Relaxed surfaces of Y3AuO6 (C2/m)

Miller indices refer to the conventional cell with roughly a = 12.4 Å, b = 3.6 Å, c = 6.4 Å, beta = 98.3°. A slab's termination, or an adsorbate's site, needn't be the most stable one. Unless it was free, the lattice is the bulk crystal's, which may come from another functional.

A (111) slab (4 Au, 24 O and 12 Y atoms), relaxed in r2SCAN:
40
Lattice="6.4859 0 0 -0.1003 7.3857 0 0 0 25.7798" pbc="T T F"
O 6.252 7.14 7.717
O 3.339 1.638 7.762
O 3.505 5.703 8.029
Y 1.964 7.317 8.407
Y 5.378 1.568 8.455
Au 5.47 5.469 8.48
Y 2.513 3.56 8.586
O 0.99 1.902 9.048
O 4.797 3.699 9.125
O 0.904 5.229 9.156
O 2.581 0.002 10.691
O 5.196 1.491 10.654
O 2.459 3.41 10.763
Y 1.048 1.704 11.29
Y 4.53 3.56 11.368
Au 4.402 7.197 11.412
Y 1.418 5.314 11.474
O 0.086 3.577 12.043
O 6.31 7.023 12.118
O 3.701 5.515 12.17
O 4.249 3.237 13.61
O 1.64 1.73 13.662
O 1.377 5.176 13.737
Y 0.046 3.439 14.306
Au 3.548 1.556 14.368
Y 3.42 5.192 14.412
Y 0.415 7.048 14.49
O 5.491 5.343 15.017
O 5.469 1.365 15.089
O 2.754 7.261 15.126
O 0.559 3.524 16.624
O 3.153 5.054 16.655
O 0.473 6.851 16.732
Y 5.436 5.193 17.194
Au 2.479 3.283 17.3
Y 2.571 7.185 17.325
Y 5.986 1.435 17.373
O 4.444 3.05 17.751
O 4.61 7.114 18.018
O 1.698 1.612 18.062
